Relaxed crystal structures

Mn2Mo3O11 (C2), relaxed in r2SCAN+U:
{"group": "C2", "cell": {"a": 5.733, "b": 9.442, "c": 11.664, "beta": 100.51}, "sites": [["Mn", "4c", 0.0809, 0.2275, 0.7972], ["Mo", "2a", 0, -0.0683, 0], ["Mo", "4c", 0.02, 0.9011, 0.6554], ["O", "4c", 0.0637, 0.0375, 0.8843], ["O", "4c", 0.7546, 0.8234, 0.9447], ["O", "4c", 0.7401, 0.3003, 0.7421], ["O", "4c", 0.2461, 0.3707, 0.6951], ["O", "4c", 0.0888, 0.0807, 0.6576], ["O", "2b", 0, 0.8419, 0.5]]}

MnMo2O7 (Pnnm), relaxed in r2SCAN+U:
{"group": "Pnnm", "cell": {"a": 9.201, "b": 7.581, "c": 5.849}, "sites": [["Mn", "2a", 0, 0, 0], ["Mo", "4g", 0.118, 0.2976, 0.5], ["O", "2d", 0, 0.5, 0.5], ["O", "4g", 0.2998, 0.3589, 0.5], ["O", "8h", 0.0828, 0.1727, 0.2577]]}

MnWMoO7 (R3), relaxed in r2SCAN+U:
{"group": "R3", "cell": {"a": 5.566, "c": 22.212}, "sites": [["Mn", "3a", 0, 0, 0], ["Mo", "3a", 0, 0, 0.4156], ["W", "3a", 0, 0, 0.5851], ["O", "3a", 0, 0, 0.5009], ["O", "9b", 0.2696, 0.3458, 0.0565], ["O", "9b", 0.7283, 0.6556, 0.9451]]}

MnMo2O7 (R-3), relaxed in PBE+U:
{"group": "R-3", "cell": {"a": 5.836, "c": 22.405}, "sites": [["Mn", "3a", 0, 0, 0], ["Mo", "6c", 0, 0, 0.4156], ["O", "3b", 0, 0, 0.5], ["O", "18f", 0.229, 0.3474, 0.0563]]}
